Relaxed crystal structures

Ag3SbTe4 (I-42m), relaxed in r2SCAN:
{"group": "I-42m", "cell": {"a": 6.462, "c": 12.728}, "sites": [["Ag", "2a", 0, 0, 0], ["Ag", "4d", 0, 0.5, 0.25], ["Sb", "2b", 0, 0, 0.5], ["Te", "8i", 0.2513, 0.2513, 0.1275]]}

Ag3GeTe4 (I-42m), relaxed in r2SCAN:
{"group": "I-42m", "cell": {"a": 6.28, "c": 12.633}, "sites": [["Ag", "2a", 0, 0, 0], ["Ag", "4d", 0, 0.5, 0.25], ["Ge", "2b", 0, 0, 0.5], ["Te", "8i", 0.2605, 0.2605, 0.1216]]}

AgBiCu2Te4 (I-42m), relaxed in r2SCAN:
{"group": "I-42m", "cell": {"a": 6.215, "c": 12.57}, "sites": [["Ag", "2a", 0, 0, 0], ["Cu", "4d", 0, 0.5, 0.25], ["Bi", "2b", 0, 0, 0.5], ["Te", "8i", 0.2364, 0.2364, 0.1449]]}

Ag3SbPo4 (I-42m), relaxed in r2SCAN:
{"group": "I-42m", "cell": {"a": 6.671, "c": 13.06}, "sites": [["Ag", "2a", 0, 0, 0], ["Ag", "4d", 0, 0.5, 0.25], ["Sb", "2b", 0, 0, 0.5], ["Po", "8i", 0.2487, 0.2487, 0.1292]]}
